Relaxed structures: Fd-3m Si(110) on P21/c Ba2TiO4(10-1)

4 cells of Si(110) on 1 of Ba2TiO4(10-1), with [1-10] along [010]; the film is strained by −0.4% and −3.4% in the plane and +1.5% along its normal. The learned potential PET-MAD placed the film on the substrate, for up to three pairs of terminations. DFT then relaxed up to 6 Å on each side of the interface, with the rest of the substrate held and the rest of the film rigid, and the same atoms of each slab alone.

The interface (Ba24H8O48Si96Ti12), relaxed in r2SCAN+rVV10:
188
Lattice="7.6536 0 0 0 10.497 0 0 0 56" pbc="T T F"
O 0.936 0.413 7.091
O 4.827 2.398 7.207
Ba 2.191 2.599 7.569
O 3.703 9.778 7.812
Ba 6.048 0.283 8.035
O 7.555 3.457 8.248
O 5.271 5.269 8.216
Ti 5.717 3.523 8.293
Ti 1.97 10.087 8.305
Ba 3.798 7.308 8.503
Ba 0.019 6.218 8.739
O 1.312 8.497 8.878
O 1.928 0.828 9.671
O 2.398 5.77 9.932
O 5.297 2.916 9.961
O 5.892 7.609 9.998
O 6.219 10.436 10.844
Ba 0.02 2.288 11.133
O 7.563 5.057 11.158
Ba 4.984 5.149 11.305
Ti 5.535 8.811 11.312
Ba 3.81 1.307 11.514
Ti 1.672 5.25 11.501
Ba 1.205 8.904 11.501
O 3.757 8.923 11.517
O 2.439 3.667 11.947
O 2.032 6.476 12.798
O 1.341 0.73 12.932
O 6.312 8.313 12.897
O 5.622 2.567 13.03
O 5.209 5.358 13.971
O 3.91 0.063 14.228
Ba 6.448 0.152 14.334
Ba 3.83 7.769 14.29
Ti 5.966 3.741 14.374
Ti 2.139 0.236 14.496
Ba 2.622 3.825 14.537
O 0.083 3.913 14.643
Ba 0.004 6.705 14.581
O 1.383 9.116 14.9
O 1.795 1.409 15.841
O 5.168 3.247 15.939
O 2.486 6.16 15.974
O 5.859 7.997 16.072
O 6.271 0.291 17.013
Ba 7.65 2.702 17.332
O 7.57 5.494 17.27
Ba 5.032 5.582 17.376
Ti 5.514 9.171 17.417
Ti 1.687 5.666 17.539
Ba 3.823 1.638 17.623
Ba 1.205 9.255 17.579
O 3.744 9.344 17.685
O 2.444 4.049 17.942
O 2.032 6.84 18.883
O 1.341 1.093 19.016
O 6.312 8.677 18.981
O 5.622 2.931 19.115
O 5.213 5.71 20.094
O 3.914 0.394 20.292
Ba 3.878 8.09 20.299
Ba 6.433 0.537 20.408
Ti 6.048 4.107 20.437
O 0.165 4.293 20.439
Ti 2.142 0.525 20.563
Ba 2.66 4.125 20.603
Ba 0.03 7.083 20.637
O 1.483 9.359 20.872
O 1.804 1.501 22.043
O 5.393 3.593 22.065
O 2.459 6.745 22.16
O 5.696 8.403 22.504
O 6.109 0.619 22.934
O 7.547 5.872 22.995
O 2.284 4.194 23.2
Ba 5.055 5.968 23.419
Ba 0.002 2.781 23.513
Ti 1.601 5.821 23.478
Ba 1.896 9.198 23.615
Ba 3.891 2.179 23.696
Ti 5.856 9.604 23.818
O 4.209 9.583 24.761
O 2.204 6.928 24.936
O 7.34 9.258 24.937
Si 1.913 1.037 26.126
Si 5.872 1.313 26.245
Si 3.998 4.633 26.227
Si 0.211 4.757 26.186
Si 4.003 10.362 26.316
Si 2.145 6.104 26.428
Si 7.59 10.22 26.359
Si 5.918 5.787 26.852
Si 1.999 2.214 28.182
Si 2.064 7.556 28.246
Si 0.117 8.845 28.248
Si 3.958 8.907 28.192
Si 5.877 2.27 28.344
Si 3.943 3.546 28.312
Si 0.111 3.62 28.277
Si 5.851 7.544 28.322
Si 2.032 0.997 30.203
Si 0.143 4.912 30.221
Si 3.919 4.89 30.222
Si 2.041 6.264 30.212
Si 0.134 10.138 30.213
Si 3.951 10.155 30.198
Si 5.876 0.962 30.254
Si 5.85 6.197 30.258
Si 2.035 2.284 32.174
Si 5.862 2.284 32.174
Si 0.124 3.609 32.174
Si 3.951 3.609 32.174
Si 2.035 7.532 32.174
Si 5.862 7.532 32.174
Si 0.124 8.858 32.174
Si 3.951 8.858 32.174
Si 2.037 0.985 34.123
Si 5.864 0.985 34.123
Si 0.122 4.908 34.122
Si 3.949 4.908 34.122
Si 2.037 6.234 34.123
Si 5.864 6.234 34.123
Si 0.122 10.156 34.122
Si 3.949 10.156 34.122
Si 2.035 2.284 36.071
Si 5.862 2.284 36.071
Si 0.124 3.609 36.071
Si 3.951 3.609 36.071
Si 2.035 7.532 36.071
Si 5.862 7.532 36.071
Si 0.124 8.858 36.071
Si 3.951 8.858 36.071
Si 2.037 0.985 38.02
Si 5.864 0.985 38.02
Si 0.122 4.908 38.019
Si 3.949 4.908 38.019
Si 2.037 6.234 38.02
Si 5.864 6.234 38.02
Si 0.122 10.156 38.019
Si 3.949 10.156 38.019
Si 2.035 2.284 39.968
Si 5.862 2.284 39.968
Si 0.124 3.609 39.968
Si 3.951 3.609 39.968
Si 2.035 7.532 39.968
Si 5.862 7.532 39.968
Si 0.124 8.858 39.968
Si 3.951 8.858 39.968
Si 2.037 0.985 41.917
Si 5.864 0.985 41.917
Si 0.122 4.908 41.916
Si 3.949 4.908 41.916
Si 2.037 6.234 41.917
Si 5.864 6.234 41.917
Si 0.122 10.156 41.916
Si 3.949 10.156 41.916
Si 2.039 2.288 43.857
Si 5.866 2.288 43.857
Si 0.126 3.609 43.858
Si 3.953 3.609 43.858
Si 2.039 7.536 43.857
Si 5.866 7.536 43.857
Si 0.126 8.858 43.858
Si 3.953 8.858 43.858
Si 2.042 0.995 45.803
Si 5.869 0.995 45.803
Si 0.129 4.911 45.799
Si 3.955 4.911 45.799
Si 2.042 6.244 45.803
Si 5.869 6.244 45.803
Si 0.129 10.16 45.799
Si 3.955 10.16 45.799
Si 2.043 2.295 47.745
Si 5.87 2.295 47.745
Si 0.13 3.618 47.743
Si 3.957 3.618 47.743
Si 2.043 7.544 47.745
Si 5.87 7.544 47.745
Si 0.13 8.866 47.743
Si 3.957 8.866 47.743
H 2.047 1.374 48.922
H 5.874 1.374 48.922
H 0.13 4.537 48.921
H 3.957 4.537 48.921
H 2.047 6.622 48.922
H 5.874 6.622 48.922
H 0.13 9.786 48.921
H 3.957 9.786 48.921

The strained slab of Fd-3m Si(110) alone (H8Si96), relaxed in r2SCAN+rVV10:
104
Lattice="7.6536 0 0 0 10.497 0 0 0 36" pbc="T T F"
Si 2.08 6.504 6.541
Si 5.907 6.505 6.541
Si 0.219 9.842 6.537
Si 4.046 9.842 6.536
Si 2.146 0.444 7.306
Si 5.973 0.443 7.306
Si 0.175 5.406 7.31
Si 4.002 5.407 7.31
Si 1.964 7.479 8.726
Si 5.79 7.479 8.726
Si 0.048 8.877 8.725
Si 3.875 8.877 8.724
Si 2.065 2.256 8.773
Si 5.892 2.256 8.773
Si 0.15 3.592 8.773
Si 3.977 3.592 8.773
Si 2.027 6.229 10.72
Si 5.854 6.229 10.72
Si 0.111 10.121 10.722
Si 3.938 10.121 10.721
Si 2.029 0.965 10.751
Si 5.856 0.965 10.751
Si 0.119 4.887 10.75
Si 3.945 4.887 10.75
Si 2.025 2.263 12.694
Si 5.852 2.263 12.694
Si 0.114 3.589 12.694
Si 3.94 3.589 12.694
Si 2.025 7.512 12.694
Si 5.852 7.512 12.694
Si 0.114 8.837 12.694
Si 3.94 8.837 12.694
Si 2.027 0.965 14.643
Si 5.854 0.965 14.643
Si 0.112 4.887 14.643
Si 3.938 4.887 14.643
Si 2.027 6.213 14.643
Si 5.854 6.213 14.643
Si 0.112 10.136 14.643
Si 3.938 10.136 14.643
Si 2.025 2.263 16.591
Si 5.852 2.263 16.591
Si 0.114 3.589 16.591
Si 3.94 3.589 16.591
Si 2.025 7.512 16.591
Si 5.852 7.512 16.591
Si 0.114 8.837 16.591
Si 3.94 8.837 16.591
Si 2.027 0.965 18.54
Si 5.854 0.965 18.54
Si 0.112 4.887 18.54
Si 3.938 4.887 18.54
Si 2.027 6.213 18.54
Si 5.854 6.213 18.54
Si 0.112 10.136 18.54
Si 3.938 10.136 18.54
Si 2.025 2.263 20.488
Si 5.852 2.263 20.488
Si 0.114 3.589 20.489
Si 3.94 3.589 20.489
Si 2.025 7.512 20.488
Si 5.852 7.512 20.488
Si 0.114 8.837 20.489
Si 3.94 8.837 20.489
Si 2.027 0.965 22.437
Si 5.854 0.965 22.437
Si 0.112 4.887 22.437
Si 3.938 4.887 22.437
Si 2.027 6.213 22.437
Si 5.854 6.213 22.437
Si 0.112 10.136 22.437
Si 3.938 10.136 22.437
Si 2.028 2.267 24.377
Si 5.855 2.267 24.377
Si 0.115 3.589 24.378
Si 3.942 3.589 24.378
Si 2.028 7.516 24.377
Si 5.855 7.516 24.377
Si 0.115 8.837 24.378
Si 3.942 8.837 24.378
Si 2.031 0.975 26.323
Si 5.858 0.975 26.323
Si 0.118 4.891 26.319
Si 3.945 4.891 26.319
Si 2.031 6.223 26.323
Si 5.858 6.223 26.323
Si 0.118 10.139 26.319
Si 3.945 10.139 26.319
Si 2.032 2.275 28.265
Si 5.859 2.275 28.265
Si 0.12 3.597 28.264
Si 3.947 3.597 28.264
Si 2.032 7.523 28.265
Si 5.859 7.523 28.265
Si 0.12 8.846 28.264
Si 3.947 8.846 28.264
H 2.036 1.353 29.442
H 5.863 1.353 29.442
H 0.12 4.516 29.441
H 3.947 4.516 29.441
H 2.036 6.602 29.442
H 5.863 6.602 29.442
H 0.12 9.765 29.441
H 3.947 9.765 29.441
